Relaxed structures from a DFT study of the reaction In(CH3)3(g) → In(CH3)2* + CH3* (dissociative adsorption; the two halves go to the two atoms of one dimer) at whichever two nearby dimer atoms give the lowest path (bare Si and bare Si) on clean Si(001)-2×1

They can include metastable forms, forms that only their symmetry keeps from distorting, and reference structures, such as a clean host or a free molecule. Many lattices were held, and may come from another functional. Learned potentials proposed many of the starting structures, and made any amorphous part.

A slab (3 C, 41 H, 1 In and 112 Si atoms), relaxed in r2SCAN+rVV10 with the first 64 atoms held:
157
Lattice="15.3748 0 0 0 15.3748 0 0 0 27.5" pbc="T T F"
H 1.922 0.789 6
H 5.766 0.789 6
H 9.609 0.789 6
H 13.453 0.789 6
H 1.922 3.055 6
H 5.766 3.055 6
H 9.609 3.055 6
H 13.453 3.055 6
H 1.922 4.633 6
H 5.766 4.633 6
H 9.609 4.633 6
H 13.453 4.633 6
H 1.922 6.899 6
H 5.766 6.899 6
H 9.609 6.899 6
H 13.453 6.899 6
H 1.922 8.476 6
H 5.766 8.476 6
H 9.609 8.476 6
H 13.453 8.476 6
H 1.922 10.742 6
H 5.766 10.742 6
H 9.609 10.742 6
H 13.453 10.742 6
H 1.922 12.32 6
H 5.766 12.32 6
H 9.609 12.32 6
H 13.453 12.32 6
H 1.922 14.586 6
H 5.766 14.586 6
H 9.609 14.586 6
H 13.453 14.586 6
Si 1.922 1.922 6.968
Si 5.766 1.922 6.968
Si 9.609 1.922 6.968
Si 13.453 1.922 6.968
Si 1.922 5.766 6.968
Si 5.766 5.766 6.968
Si 9.609 5.766 6.968
Si 13.453 5.766 6.968
Si 1.922 9.609 6.968
Si 5.766 9.609 6.968
Si 9.609 9.609 6.968
Si 13.453 9.609 6.968
Si 1.922 13.453 6.968
Si 5.766 13.453 6.968
Si 9.609 13.453 6.968
Si 13.453 13.453 6.968
Si 0 1.922 8.327
Si 3.844 1.922 8.327
Si 7.687 1.922 8.327
Si 11.531 1.922 8.327
Si 0 5.766 8.327
Si 3.844 5.766 8.327
Si 7.687 5.766 8.327
Si 11.531 5.766 8.327
Si 0 9.609 8.327
Si 3.844 9.609 8.327
Si 7.687 9.609 8.327
Si 11.531 9.609 8.327
Si 0 13.453 8.327
Si 3.844 13.453 8.327
Si 7.687 13.453 8.327
Si 11.531 13.453 8.327
Si 3.86 0 9.686
Si 7.624 0 9.681
Si 11.546 0 9.684
Si 15.31 0 9.681
Si 3.907 3.842 9.678
Si 7.675 3.842 9.684
Si 11.592 3.843 9.684
Si 15.355 3.843 9.685
Si 3.858 7.687 9.683
Si 7.627 7.687 9.677
Si 11.554 7.687 9.678
Si 15.309 7.687 9.681
Si 3.907 11.533 9.678
Si 7.676 11.532 9.685
Si 11.591 11.531 9.684
Si 15.355 11.531 9.685
Si 1.889 0 10.939
Si 9.577 -0.001 10.939
Si 1.953 3.843 10.934
Si 9.639 3.846 10.947
Si 1.889 7.687 10.937
Si 9.585 7.687 10.924
Si 1.953 11.532 10.934
Si 9.639 11.526 10.95
Si 5.739 0 11.142
Si 13.423 0 11.139
Si 5.793 3.838 11.131
Si 13.479 3.846 11.142
Si 5.739 7.687 11.131
Si 13.427 7.687 11.141
Si 5.793 11.537 11.131
Si 13.478 11.528 11.143
Si 9.64 5.774 12.249
Si 1.925 1.924 12.263
Si 9.611 1.919 12.267
Si 1.923 5.764 12.261
Si 1.923 9.611 12.261
Si 9.64 9.598 12.253
Si 1.925 13.451 12.263
Si 9.612 13.455 12.269
Si 5.771 1.923 12.549
Si 13.452 1.92 12.547
Si 5.757 5.761 12.529
Si 5.757 9.614 12.53
Si 5.771 13.451 12.549
Si 13.453 13.454 12.546
Si 13.438 5.765 12.55
Si 13.438 9.609 12.552
Si 7.799 5.819 13.745
Si 7.797 9.557 13.748
Si 0.107 1.814 13.798
Si 7.799 1.808 13.805
Si 3.741 2.033 13.798
Si 11.426 2.02 13.804
Si 3.738 5.654 13.797
Si 11.401 5.728 13.791
Si 0.1 5.867 13.788
Si 0.101 9.506 13.789
Si 11.401 9.644 13.795
Si 3.738 9.721 13.796
Si 3.742 13.343 13.797
Si 11.428 13.356 13.806
Si 0.108 13.557 13.797
Si 7.797 13.569 13.807
Si 2.866 0 14.529
Si 10.53 0.001 14.543
Si 0.989 3.844 14.528
Si 8.709 3.824 14.528
Si 2.862 7.688 14.527
Si 0.991 11.528 14.529
Si 8.709 11.553 14.528
Si 8.442 7.688 15.03
Si 10.86 7.684 15.003
Si 10.923 3.867 15.21
Si 0.637 7.686 15.235
Si 10.923 11.508 15.21
Si 0.644 15.373 15.247
Si 8.303 0.001 15.272
Si 3.214 3.843 15.26
Si 3.217 11.532 15.26
C 11.519 7.668 16.772
H 12.614 7.657 16.772
H 11.175 6.775 17.301
H 11.191 8.559 17.316
In 7.542 7.623 17.462
H 6.385 5.195 17.852
H 6.299 9.998 17.956
H 8.13 5.022 18.086
C 7.267 5.653 18.309
H 8.027 10.182 18.282
C 7.167 9.523 18.421
H 7.12 5.701 19.388
H 6.973 9.399 19.487

A slab (3 C, 41 H, 1 In and 112 Si atoms), relaxed in r2SCAN+rVV10 with the first 64 atoms held:
157
Lattice="15.3748 0 0 0 15.3748 0 0 0 27.5" pbc="T T F"
H 1.922 0.789 6
H 5.766 0.789 6
H 9.609 0.789 6
H 13.453 0.789 6
H 1.922 3.055 6
H 5.766 3.055 6
H 9.609 3.055 6
H 13.453 3.055 6
H 1.922 4.633 6
H 5.766 4.633 6
H 9.609 4.633 6
H 13.453 4.633 6
H 1.922 6.899 6
H 5.766 6.899 6
H 9.609 6.899 6
H 13.453 6.899 6
H 1.922 8.476 6
H 5.766 8.476 6
H 9.609 8.476 6
H 13.453 8.476 6
H 1.922 10.742 6
H 5.766 10.742 6
H 9.609 10.742 6
H 13.453 10.742 6
H 1.922 12.32 6
H 5.766 12.32 6
H 9.609 12.32 6
H 13.453 12.32 6
H 1.922 14.586 6
H 5.766 14.586 6
H 9.609 14.586 6
H 13.453 14.586 6
Si 1.922 1.922 6.968
Si 5.766 1.922 6.968
Si 9.609 1.922 6.968
Si 13.453 1.922 6.968
Si 1.922 5.766 6.968
Si 5.766 5.766 6.968
Si 9.609 5.766 6.968
Si 13.453 5.766 6.968
Si 1.922 9.609 6.968
Si 5.766 9.609 6.968
Si 9.609 9.609 6.968
Si 13.453 9.609 6.968
Si 1.922 13.453 6.968
Si 5.766 13.453 6.968
Si 9.609 13.453 6.968
Si 13.453 13.453 6.968
Si 0 1.922 8.327
Si 3.844 1.922 8.327
Si 7.687 1.922 8.327
Si 11.531 1.922 8.327
Si 0 5.766 8.327
Si 3.844 5.766 8.327
Si 7.687 5.766 8.327
Si 11.531 5.766 8.327
Si 0 9.609 8.327
Si 3.844 9.609 8.327
Si 7.687 9.609 8.327
Si 11.531 9.609 8.327
Si 0 13.453 8.327
Si 3.844 13.453 8.327
Si 7.687 13.453 8.327
Si 11.531 13.453 8.327
Si 3.866 0.001 9.684
Si 11.548 0.003 9.682
Si 15.317 0.003 9.676
Si 3.908 3.844 9.681
Si 7.674 3.844 9.689
Si 11.597 3.844 9.683
Si 15.363 3.844 9.689
Si 3.865 7.687 9.684
Si 7.63 7.689 9.687
Si 11.549 7.683 9.681
Si 15.317 7.684 9.676
Si 3.901 11.531 9.68
Si 7.652 11.531 9.677
Si 11.58 11.531 9.679
Si 15.358 11.531 9.681
Si 7.63 15.373 9.687
Si 1.894 0.005 10.932
Si 1.958 3.846 10.946
Si 9.647 3.843 10.944
Si 1.894 7.684 10.932
Si 9.592 7.68 10.947
Si 1.945 11.533 10.938
Si 9.618 11.53 10.928
Si 9.59 0.004 10.95
Si 13.428 0.014 11.126
Si 5.793 3.844 11.141
Si 13.483 3.844 11.145
Si 5.74 7.691 11.145
Si 13.429 7.673 11.127
Si 5.779 11.531 11.142
Si 13.471 11.531 11.125
Si 5.74 15.371 11.145
Si 1.925 1.92 12.267
Si 9.609 1.927 12.279
Si 1.925 5.771 12.269
Si 9.61 5.759 12.281
Si 1.913 9.606 12.253
Si 9.544 9.615 12.254
Si 9.542 13.443 12.259
Si 1.913 13.46 12.256
Si 5.759 1.922 12.547
Si 5.759 5.766 12.548
Si 13.477 9.601 12.516
Si 13.476 13.461 12.516
Si 13.459 1.922 12.556
Si 13.46 5.765 12.557
Si 5.764 9.611 12.553
Si 5.764 13.451 12.554
Si 11.443 9.594 13.746
Si 11.442 13.463 13.75
Si 0.115 1.812 13.806
Si 7.782 1.82 13.803
Si 3.736 2.026 13.807
Si 11.431 2.04 13.814
Si 11.433 5.643 13.816
Si 3.737 5.667 13.809
Si 0.115 5.877 13.809
Si 7.782 5.867 13.806
Si 0.107 9.482 13.794
Si 7.791 9.59 13.805
Si 3.724 9.711 13.782
Si 3.726 13.355 13.784
Si 7.788 13.468 13.811
Si 0.105 13.579 13.794
Si 10.453 0.052 14.519
Si 0.999 3.844 14.533
Si 8.666 3.843 14.544
Si 10.456 7.631 14.52
Si 0.961 11.531 14.495
Si 10.421 11.527 14.534
Si 2.857 -0.001 14.555
Si 2.861 7.694 14.561
Si 8.183 11.527 15.128
Si 8.259 7.719 15.217
Si 3.169 11.533 15.201
Si 8.257 15.344 15.216
Si 0.622 0.002 15.278
Si 3.221 3.846 15.258
Si 10.896 3.841 15.267
Si 0.623 7.686 15.281
H 5.545 9.331 15.996
H 5.546 13.602 16.119
C 5.554 9.557 17.067
C 5.627 13.353 17.182
H 4.518 9.665 17.404
In 6.655 11.425 17.506
H 6.022 8.718 17.589
H 4.615 13.296 17.596
H 6.176 14.155 17.68
H 8.692 10.402 19.063
C 8.123 11.333 19.115
H 8.814 12.176 19.058
H 7.613 11.372 20.081

A slab (3 C, 41 H, 1 In and 112 Si atoms), relaxed in r2SCAN+rVV10 with the first 64 atoms held:
157
Lattice="15.3748 0 0 0 15.3748 0 0 0 27.5" pbc="T T F"
H 1.922 0.789 6
H 5.766 0.789 6
H 9.609 0.789 6
H 13.453 0.789 6
H 1.922 3.055 6
H 5.766 3.055 6
H 9.609 3.055 6
H 13.453 3.055 6
H 1.922 4.633 6
H 5.766 4.633 6
H 9.609 4.633 6
H 13.453 4.633 6
H 1.922 6.899 6
H 5.766 6.899 6
H 9.609 6.899 6
H 13.453 6.899 6
H 1.922 8.476 6
H 5.766 8.476 6
H 9.609 8.476 6
H 13.453 8.476 6
H 1.922 10.742 6
H 5.766 10.742 6
H 9.609 10.742 6
H 13.453 10.742 6
H 1.922 12.32 6
H 5.766 12.32 6
H 9.609 12.32 6
H 13.453 12.32 6
H 1.922 14.586 6
H 5.766 14.586 6
H 9.609 14.586 6
H 13.453 14.586 6
Si 1.922 1.922 6.968
Si 5.766 1.922 6.968
Si 9.609 1.922 6.968
Si 13.453 1.922 6.968
Si 1.922 5.766 6.968
Si 5.766 5.766 6.968
Si 9.609 5.766 6.968
Si 13.453 5.766 6.968
Si 1.922 9.609 6.968
Si 5.766 9.609 6.968
Si 9.609 9.609 6.968
Si 13.453 9.609 6.968
Si 1.922 13.453 6.968
Si 5.766 13.453 6.968
Si 9.609 13.453 6.968
Si 13.453 13.453 6.968
Si 0 1.922 8.327
Si 3.844 1.922 8.327
Si 7.687 1.922 8.327
Si 11.531 1.922 8.327
Si 0 5.766 8.327
Si 3.844 5.766 8.327
Si 7.687 5.766 8.327
Si 11.531 5.766 8.327
Si 0 9.609 8.327
Si 3.844 9.609 8.327
Si 7.687 9.609 8.327
Si 11.531 9.609 8.327
Si 0 13.453 8.327
Si 3.844 13.453 8.327
Si 7.687 13.453 8.327
Si 11.531 13.453 8.327
Si 3.862 -0.001 9.687
Si 7.627 -0.001 9.685
Si 11.541 0.001 9.689
Si 15.309 0 9.682
Si 3.9 3.841 9.675
Si 7.665 3.845 9.68
Si 11.591 3.844 9.682
Si 15.357 3.842 9.681
Si 3.859 7.687 9.68
Si 7.629 7.689 9.679
Si 11.553 7.688 9.679
Si 15.311 7.688 9.678
Si 3.909 11.533 9.676
Si 7.682 11.527 9.694
Si 11.594 11.53 9.684
Si 15.361 11.533 9.682
Si 1.889 -0.001 10.938
Si 1.949 3.842 10.936
Si 9.632 3.838 10.937
Si 1.89 7.688 10.934
Si 9.588 7.704 10.932
Si 1.956 11.535 10.932
Si 9.654 11.529 10.964
Si 9.577 15.358 10.954
Si 5.783 3.831 11.126
Si 13.482 3.839 11.135
Si 5.737 7.692 11.128
Si 13.428 7.693 11.136
Si 5.79 11.541 11.132
Si 13.486 11.539 11.134
Si 5.74 15.365 11.144
Si 13.421 15.373 11.14
Si 9.613 5.777 12.236
Si 1.918 1.922 12.263
Si 9.603 1.922 12.266
Si 1.914 5.766 12.257
Si 1.92 9.612 12.254
Si 9.612 9.593 12.286
Si 9.591 13.448 12.291
Si 1.924 13.452 12.266
Si 5.76 1.919 12.545
Si 13.446 1.921 12.548
Si 5.733 5.758 12.512
Si 13.466 5.765 12.53
Si 5.759 9.616 12.527
Si 13.466 9.618 12.539
Si 5.788 13.449 12.56
Si 13.444 13.454 12.551
Si 7.765 5.802 13.73
Si 7.792 9.642 13.747
Si 0.101 1.817 13.798
Si 7.781 1.789 13.806
Si 3.733 2.03 13.797
Si 11.414 2.017 13.796
Si 3.724 5.66 13.788
Si 11.433 5.663 13.762
Si 0.107 5.88 13.801
Si 0.114 9.505 13.796
Si 3.735 9.719 13.778
Si 11.461 9.767 13.818
Si 3.749 13.345 13.792
Si 11.42 13.343 13.81
Si 7.817 13.466 13.813
Si 0.103 13.558 13.797
Si 0.984 3.847 14.529
Si 8.681 3.808 14.523
Si 2.863 7.695 14.54
Si 10.693 7.722 14.529
Si 0.992 11.534 14.536
Si 2.857 15.37 14.528
Si 10.525 15.359 14.527
Si 8.372 7.707 14.981
Si 8.417 11.524 15.025
Si 0.634 -0.001 15.249
Si 10.903 3.855 15.23
Si 3.222 11.528 15.246
Si 8.304 15.335 15.22
Si 3.21 3.848 15.253
Si 0.63 7.694 15.265
Si 10.854 11.548 15.257
H 4.879 6.973 16.63
H 4.858 8.757 16.646
H 6.529 11.257 16.657
C 7.607 11.435 16.736
C 5.169 7.864 17.197
H 8.065 10.637 17.335
H 7.757 12.368 17.287
In 7.335 7.892 17.356
H 4.677 7.852 18.17
H 9.251 8.9 19.008
C 8.573 8.051 19.116
H 9.176 7.145 19.207
H 7.972 8.18 20.017

A slab (3 C, 41 H, 1 In and 112 Si atoms), relaxed in r2SCAN+rVV10 with the first 64 atoms held:
157
Lattice="15.3748 0 0 0 15.3748 0 0 0 27.5" pbc="T T F"
H 1.922 0.789 6
H 5.766 0.789 6
H 9.609 0.789 6
H 13.453 0.789 6
H 1.922 3.055 6
H 5.766 3.055 6
H 9.609 3.055 6
H 13.453 3.055 6
H 1.922 4.633 6
H 5.766 4.633 6
H 9.609 4.633 6
H 13.453 4.633 6
H 1.922 6.899 6
H 5.766 6.899 6
H 9.609 6.899 6
H 13.453 6.899 6
H 1.922 8.476 6
H 5.766 8.476 6
H 9.609 8.476 6
H 13.453 8.476 6
H 1.922 10.742 6
H 5.766 10.742 6
H 9.609 10.742 6
H 13.453 10.742 6
H 1.922 12.32 6
H 5.766 12.32 6
H 9.609 12.32 6
H 13.453 12.32 6
H 1.922 14.586 6
H 5.766 14.586 6
H 9.609 14.586 6
H 13.453 14.586 6
Si 1.922 1.922 6.968
Si 5.766 1.922 6.968
Si 9.609 1.922 6.968
Si 13.453 1.922 6.968
Si 1.922 5.766 6.968
Si 5.766 5.766 6.968
Si 9.609 5.766 6.968
Si 13.453 5.766 6.968
Si 1.922 9.609 6.968
Si 5.766 9.609 6.968
Si 9.609 9.609 6.968
Si 13.453 9.609 6.968
Si 1.922 13.453 6.968
Si 5.766 13.453 6.968
Si 9.609 13.453 6.968
Si 13.453 13.453 6.968
Si 0 1.922 8.327
Si 3.844 1.922 8.327
Si 7.687 1.922 8.327
Si 11.531 1.922 8.327
Si 0 5.766 8.327
Si 3.844 5.766 8.327
Si 7.687 5.766 8.327
Si 11.531 5.766 8.327
Si 0 9.609 8.327
Si 3.844 9.609 8.327
Si 7.687 9.609 8.327
Si 11.531 9.609 8.327
Si 0 13.453 8.327
Si 3.844 13.453 8.327
Si 7.687 13.453 8.327
Si 11.531 13.453 8.327
Si 3.88 0 9.694
Si 7.652 0 9.692
Si 11.571 0 9.673
Si 15.329 0 9.674
Si 3.898 3.846 9.681
Si 7.645 3.845 9.68
Si 11.559 3.841 9.689
Si 15.345 3.842 9.689
Si 3.887 7.687 9.691
Si 7.64 7.687 9.684
Si 11.567 7.687 9.664
Si 15.331 7.687 9.667
Si 3.898 11.529 9.681
Si 7.645 11.53 9.68
Si 11.559 11.533 9.689
Si 15.345 11.533 9.69
Si 1.903 -0.001 10.939
Si 9.624 -0.001 10.94
Si 1.945 3.841 10.941
Si 9.593 3.848 10.949
Si 1.908 7.687 10.925
Si 9.614 7.687 10.916
Si 1.945 11.533 10.941
Si 9.593 11.526 10.949
Si 13.448 0.001 11.124
Si 13.453 3.83 11.135
Si 5.773 3.857 11.147
Si 13.448 7.687 11.105
Si 5.772 11.518 11.147
Si 13.453 11.546 11.135
Si 5.766 0 11.158
Si 5.765 7.687 11.164
Si 9.576 5.779 12.243
Si 9.575 9.595 12.244
Si 1.919 1.92 12.268
Si 9.609 1.92 12.268
Si 1.92 5.772 12.255
Si 1.92 9.602 12.255
Si 1.92 13.453 12.27
Si 9.609 13.453 12.267
Si 13.444 1.908 12.547
Si 13.447 5.765 12.507
Si 13.447 9.609 12.506
Si 13.444 13.468 12.546
Si 5.771 1.936 12.553
Si 5.79 5.771 12.583
Si 5.788 9.604 12.582
Si 5.77 13.44 12.553
Si 11.416 5.84 13.725
Si 11.417 9.537 13.723
Si 0.098 1.807 13.797
Si 11.42 1.805 13.808
Si 3.737 2.032 13.8
Si 7.797 2.03 13.809
Si 3.726 5.672 13.808
Si 7.846 5.745 13.821
Si 0.086 5.862 13.762
Si 0.087 9.512 13.763
Si 7.844 9.629 13.82
Si 3.725 9.702 13.807
Si 3.738 13.343 13.801
Si 7.798 13.347 13.807
Si 0.096 13.569 13.798
Si 11.42 13.574 13.806
Si 2.859 0 14.534
Si 8.677 0.002 14.542
Si 0.97 3.841 14.525
Si 10.532 3.836 14.521
Si 0.969 11.534 14.526
Si 10.535 11.542 14.519
Si 2.819 7.686 14.578
Si 8.435 7.687 15.06
Si 10.888 7.69 15.091
Si 3.19 3.848 15.25
Si 8.323 3.869 15.218
Si 0.537 7.686 15.226
Si 3.19 11.526 15.249
Si 8.326 11.508 15.213
Si 0.633 0.001 15.259
Si 10.901 0.001 15.273
H 13.484 5.035 16.604
H 13.567 10.317 16.559
H 6.602 7.683 16.727
C 7.694 7.688 16.792
In 12.928 7.688 16.839
H 8.006 6.801 17.35
H 7.998 8.58 17.346
C 13.368 5.673 17.484
C 13.419 9.702 17.451
H 12.591 10.123 18.026
H 12.532 5.292 18.078
H 14.285 5.642 18.074
H 14.331 9.715 18.05

A slab (3 C, 41 H, 1 In and 112 Si atoms), relaxed in r2SCAN+rVV10 with the first 64 atoms held:
157
Lattice="15.3748 0 0 0 15.3748 0 0 0 27.5" pbc="T T F"
H 1.922 0.789 6
H 5.766 0.789 6
H 9.609 0.789 6
H 13.453 0.789 6
H 1.922 3.055 6
H 5.766 3.055 6
H 9.609 3.055 6
H 13.453 3.055 6
H 1.922 4.633 6
H 5.766 4.633 6
H 9.609 4.633 6
H 13.453 4.633 6
H 1.922 6.899 6
H 5.766 6.899 6
H 9.609 6.899 6
H 13.453 6.899 6
H 1.922 8.476 6
H 5.766 8.476 6
H 9.609 8.476 6
H 13.453 8.476 6
H 1.922 10.742 6
H 5.766 10.742 6
H 9.609 10.742 6
H 13.453 10.742 6
H 1.922 12.32 6
H 5.766 12.32 6
H 9.609 12.32 6
H 13.453 12.32 6
H 1.922 14.586 6
H 5.766 14.586 6
H 9.609 14.586 6
H 13.453 14.586 6
Si 1.922 1.922 6.968
Si 5.766 1.922 6.968
Si 9.609 1.922 6.968
Si 13.453 1.922 6.968
Si 1.922 5.766 6.968
Si 5.766 5.766 6.968
Si 9.609 5.766 6.968
Si 13.453 5.766 6.968
Si 1.922 9.609 6.968
Si 5.766 9.609 6.968
Si 9.609 9.609 6.968
Si 13.453 9.609 6.968
Si 1.922 13.453 6.968
Si 5.766 13.453 6.968
Si 9.609 13.453 6.968
Si 13.453 13.453 6.968
Si 0 1.922 8.327
Si 3.844 1.922 8.327
Si 7.687 1.922 8.327
Si 11.531 1.922 8.327
Si 0 5.766 8.327
Si 3.844 5.766 8.327
Si 7.687 5.766 8.327
Si 11.531 5.766 8.327
Si 0 9.609 8.327
Si 3.844 9.609 8.327
Si 7.687 9.609 8.327
Si 11.531 9.609 8.327
Si 0 13.453 8.327
Si 3.844 13.453 8.327
Si 7.687 13.453 8.327
Si 11.531 13.453 8.327
Si 3.88 -0.001 9.694
Si 7.652 0 9.692
Si 11.571 0 9.673
Si 15.328 0 9.674
Si 3.898 3.846 9.681
Si 7.647 3.846 9.681
Si 11.56 3.842 9.691
Si 15.345 3.843 9.691
Si 3.887 7.687 9.69
Si 7.64 7.686 9.684
Si 11.567 7.687 9.664
Si 15.33 7.687 9.667
Si 3.897 11.529 9.68
Si 7.643 11.531 9.678
Si 11.56 11.534 9.689
Si 15.344 11.533 9.689
Si 9.624 -0.001 10.94
Si 1.945 3.842 10.943
Si 1.908 7.686 10.925
Si 9.614 7.684 10.916
Si 1.944 11.533 10.94
Si 9.592 11.527 10.945
Si 1.903 15.372 10.938
Si 9.595 3.849 10.953
Si 13.448 0.001 11.124
Si 13.453 3.832 11.138
Si 5.773 3.858 11.147
Si 13.447 7.688 11.106
Si 5.771 11.518 11.145
Si 13.452 11.546 11.135
Si 5.766 0 11.158
Si 5.764 7.688 11.164
Si 9.569 9.595 12.236
Si 1.92 1.919 12.266
Si 9.608 1.919 12.268
Si 1.921 5.772 12.258
Si 9.581 5.781 12.251
Si 1.921 9.601 12.252
Si 1.919 13.452 12.27
Si 9.609 13.452 12.267
Si 13.444 1.909 12.547
Si 13.449 5.768 12.512
Si 13.448 9.611 12.504
Si 13.444 13.468 12.547
Si 5.769 1.936 12.553
Si 5.789 5.771 12.583
Si 5.785 9.605 12.581
Si 5.769 13.44 12.552
Si 11.423 5.841 13.74
Si 11.41 9.539 13.71
Si 0.099 1.808 13.793
Si 11.42 1.803 13.805
Si 3.736 2.031 13.799
Si 7.796 2.029 13.807
Si 3.727 5.674 13.81
Si 7.845 5.747 13.82
Si 0.088 5.869 13.768
Si 0.09 9.513 13.757
Si 7.841 9.633 13.815
Si 3.724 9.702 13.806
Si 3.738 13.342 13.802
Si 7.796 13.346 13.806
Si 0.096 13.57 13.799
Si 11.421 13.572 13.808
Si 2.858 -0.001 14.534
Si 8.676 0 14.542
Si 0.966 3.844 14.524
Si 10.532 3.833 14.523
Si 0.967 11.535 14.527
Si 10.529 11.542 14.515
Si 2.817 7.688 14.579
Si 8.427 7.692 15.058
Si 10.878 7.7 15.087
Si 3.186 3.848 15.245
Si 8.324 3.868 15.215
Si 0.535 7.695 15.232
Si 3.19 11.526 15.249
Si 8.32 11.507 15.215
Si 0.633 0.003 15.258
Si 10.899 0.001 15.271
H 13.499 10.481 16.083
H 6.591 7.66 16.72
C 7.683 7.693 16.788
In 12.827 7.953 16.897
C 13.352 10.05 17.077
H 7.961 8.598 17.333
H 8.015 6.82 17.356
H 12.535 10.589 17.566
H 14.267 10.174 17.659
H 12.56 5.432 17.948
H 14.285 5.876 17.893
C 13.28 6.232 18.123
H 13.246 6.527 19.174

A slab (3 C, 41 H, 1 In and 112 Si atoms), relaxed in r2SCAN+rVV10 with the first 64 atoms held:
157
Lattice="15.3748 0 0 0 15.3748 0 0 0 27.5" pbc="T T F"
H 1.922 0.789 6
H 5.766 0.789 6
H 9.609 0.789 6
H 13.453 0.789 6
H 1.922 3.055 6
H 5.766 3.055 6
H 9.609 3.055 6
H 13.453 3.055 6
H 1.922 4.633 6
H 5.766 4.633 6
H 9.609 4.633 6
H 13.453 4.633 6
H 1.922 6.899 6
H 5.766 6.899 6
H 9.609 6.899 6
H 13.453 6.899 6
H 1.922 8.476 6
H 5.766 8.476 6
H 9.609 8.476 6
H 13.453 8.476 6
H 1.922 10.742 6
H 5.766 10.742 6
H 9.609 10.742 6
H 13.453 10.742 6
H 1.922 12.32 6
H 5.766 12.32 6
H 9.609 12.32 6
H 13.453 12.32 6
H 1.922 14.586 6
H 5.766 14.586 6
H 9.609 14.586 6
H 13.453 14.586 6
Si 1.922 1.922 6.968
Si 5.766 1.922 6.968
Si 9.609 1.922 6.968
Si 13.453 1.922 6.968
Si 1.922 5.766 6.968
Si 5.766 5.766 6.968
Si 9.609 5.766 6.968
Si 13.453 5.766 6.968
Si 1.922 9.609 6.968
Si 5.766 9.609 6.968
Si 9.609 9.609 6.968
Si 13.453 9.609 6.968
Si 1.922 13.453 6.968
Si 5.766 13.453 6.968
Si 9.609 13.453 6.968
Si 13.453 13.453 6.968
Si 0 1.922 8.327
Si 3.844 1.922 8.327
Si 7.687 1.922 8.327
Si 11.531 1.922 8.327
Si 0 5.766 8.327
Si 3.844 5.766 8.327
Si 7.687 5.766 8.327
Si 11.531 5.766 8.327
Si 0 9.609 8.327
Si 3.844 9.609 8.327
Si 7.687 9.609 8.327
Si 11.531 9.609 8.327
Si 0 13.453 8.327
Si 3.844 13.453 8.327
Si 7.687 13.453 8.327
Si 11.531 13.453 8.327
Si 3.879 0 9.694
Si 7.652 0.001 9.692
Si 11.57 0 9.672
Si 15.329 0 9.675
Si 3.898 3.845 9.68
Si 7.643 3.844 9.679
Si 11.558 3.841 9.688
Si 15.344 3.841 9.688
Si 3.887 7.688 9.691
Si 7.639 7.689 9.684
Si 11.566 7.688 9.663
Si 15.33 7.688 9.667
Si 3.898 11.528 9.682
Si 7.647 11.529 9.682
Si 11.559 11.533 9.69
Si 15.344 11.532 9.69
Si 1.903 0.001 10.94
Si 9.624 0 10.94
Si 1.944 3.842 10.939
Si 9.591 3.845 10.945
Si 1.908 7.689 10.924
Si 9.613 7.691 10.915
Si 1.944 11.532 10.942
Si 9.595 11.523 10.954
Si 13.448 -0.001 11.122
Si 13.452 3.828 11.132
Si 5.772 3.857 11.148
Si 13.447 7.688 11.104
Si 5.773 11.515 11.149
Si 13.452 11.544 11.136
Si 5.766 0 11.158
Si 5.764 7.687 11.166
Si 9.567 5.779 12.233
Si 1.92 1.922 12.269
Si 9.609 1.921 12.27
Si 1.92 5.773 12.251
Si 1.92 9.602 12.258
Si 9.581 9.593 12.254
Si 1.92 13.453 12.268
Si 9.609 13.454 12.267
Si 13.443 1.907 12.545
Si 13.444 5.763 12.5
Si 13.448 9.607 12.508
Si 13.443 13.467 12.545
Si 5.769 1.935 12.554
Si 5.787 5.77 12.585
Si 5.789 9.602 12.588
Si 5.769 13.439 12.553
Si 11.407 5.836 13.704
Si 11.425 9.533 13.739
Si 0.095 1.805 13.796
Si 11.423 1.803 13.809
Si 3.737 2.033 13.802
Si 7.796 2.029 13.809
Si 3.722 5.674 13.808
Si 7.845 5.743 13.819
Si 0.086 5.858 13.752
Si 0.085 9.507 13.765
Si 7.847 9.624 13.827
Si 3.724 9.699 13.813
Si 3.737 13.344 13.801
Si 7.796 13.348 13.806
Si 0.096 13.565 13.794
Si 11.42 13.572 13.805
Si 2.859 0.001 14.534
Si 8.677 0.001 14.543
Si 0.965 3.839 14.525
Si 10.531 3.833 14.513
Si 0.966 11.53 14.525
Si 10.535 11.542 14.521
Si 2.812 7.685 14.584
Si 8.443 7.68 15.065
Si 10.898 7.674 15.092
Si 3.186 3.849 15.249
Si 8.324 3.868 15.217
Si 0.525 7.677 15.224
Si 3.186 11.527 15.248
Si 8.326 11.508 15.211
Si 10.901 -0.001 15.272
Si 0.633 15.372 15.254
H 13.454 4.828 16.074
H 6.621 7.685 16.75
In 12.91 7.399 16.848
C 7.714 7.675 16.801
C 13.362 5.287 17.063
H 8.021 6.779 17.348
H 13.651 9.979 17.296
H 8.037 8.558 17.36
H 12.547 4.79 17.597
H 14.296 5.147 17.611
C 13.426 9.161 17.984
H 14.301 8.964 18.604
H 12.584 9.455 18.614
